Relaxed point defects in InSe (R3m)

Each is one defect in a periodic cell, named by the atoms that it adds and removes. Nearby atoms may have rearranged, and its site needn't be the most stable one. Unless it was free, the lattice is the bulk crystal's, which may come from another functional.

As in place of one Se atom (AsIn24Se23, charge -1), relaxed in r2SCAN+rVV10:
48
Lattice="-8.0384 2.3205 -8.4136 -2.0096 -8.1217 -8.4136 -10.048 1.1602 8.4136" pbc="T T T"
In -10.046 -5.803 -14.087
Se -10.032 -3.486 -12.824
Se -10.049 -5.801 -9.67
Se -6.047 -5.793 -9.701
Se -12.051 -2.334 -9.71
Se -8.044 -2.34 -9.711
In -16.073 -4.647 -8.473
In -12.064 -4.642 -8.367
In -8.044 -4.638 -8.359
In -10.047 -1.167 -8.442
In -6.038 -1.181 -8.441
In -16.07 -4.641 -5.691
In -4.021 -4.643 -5.666
In -10.044 -1.168 -5.653
In -6.032 -1.174 -5.663
In -14.058 -1.149 -5.686
In -11.944 -4.705 -5.573
In -8.153 -4.7 -5.564
Se -14.096 -5.801 -4.407
Se -6 -5.802 -4.399
Se -16.066 -2.323 -4.42
Se -12.068 -2.3 -4.407
Se -8.023 -2.294 -4.383
Se -4.01 -2.322 -4.398
Se -14.049 1.138 -4.394
Se -10.035 1.164 -4.4
Se -6.021 1.164 -4.415
As -10.048 -5.804 -4.171
Se -12.074 -4.635 -1.31
Se -8.028 -4.64 -1.322
Se -14.071 -1.162 -1.31
Se -2.018 -1.162 -1.304
Se -10.037 -1.147 -1.301
Se -6.038 -1.147 -1.302
Se -16.083 2.297 -1.304
Se -12.042 2.321 -1.305
In -10.047 -3.477 -0.059
In -14.08 -3.478 -0.032
In -6.022 -3.475 -0.049
In -12.056 -0.001 -0.038
In -8.037 -0.002 0.046
In -4.028 0.002 -0.027
In -10.039 -3.481 2.724
In -12.048 0.004 2.749
In -4.024 0 2.76
In -8.029 0.132 2.84
Se -10.053 -1.19 3.999
In -10.051 1.159 8.368

One In vacancy (In31Se32), relaxed in r2SCAN+rVV10:
63
Lattice="8.0376 -4.6405 -8.4174 0 9.281 -8.4174 0 0 25.2523" pbc="T T T"
Se 6.031 1.165 -9.753
Se 4.025 4.641 -9.753
In 4.038 2.331 -8.452
In 5.987 -1.153 -5.677
In 1.995 5.762 -5.677
In 4.029 2.326 -5.648
Se 6.047 1.158 -4.387
Se 4.027 4.658 -4.387
Se 6.031 -1.165 -1.336
Se 4.032 2.328 -1.343
Se 2.006 5.805 -1.336
Se 1.752 -1.012 -0.75
Se 0 2.023 -0.75
In 6.028 -3.48 -0.067
In 0 6.961 -0.067
In 4.051 0.025 -0.036
In 2.047 3.496 -0.036
In 6.008 3.469 -0.018
In 0 0 1.343
In 6.019 -3.475 2.732
In 4.045 0.032 2.74
In 2.05 3.488 2.74
In 0 6.951 2.732
In 6.013 3.472 2.779
Se 1.745 -1.008 3.442
Se 0 2.015 3.442
Se 6.017 -1.176 4.03
Se 1.99 5.799 4.03
Se 4.024 2.323 4.073
Se 0 0 7.084
Se 4.013 0 7.081
Se 2.007 3.475 7.081
Se 6.028 -3.48 7.152
Se 0 6.961 7.152
Se 6.286 3.629 7.668
In 4 -2.309 8.382
In 6.033 1.12 8.381
In 2.009 1.16 8.351
In 0 4.619 8.382
In 3.987 4.665 8.381
In 2.018 1.165 11.149
In 4.009 -2.314 11.187
In 6.042 1.121 11.157
In 0 4.629 11.187
In 3.992 4.672 11.157
Se 6.292 3.633 11.86
Se 6.023 -3.478 12.447
Se 0 0 12.405
Se 4.011 0.017 12.448
Se 2.02 3.465 12.448
Se 0 6.955 12.447
Se 4.006 -2.313 15.492
Se 0 4.625 15.492
Se 2.009 1.16 15.569
In 2.03 -1.172 16.817
In 5.991 -1.144 16.799
In 0 2.344 16.817
In 2.004 5.76 16.799
In 2.024 -1.169 19.613
In 0 2.337 19.613
Se 4.014 -2.317 20.908
Se 2.014 1.163 20.864
Se 0 4.635 20.908
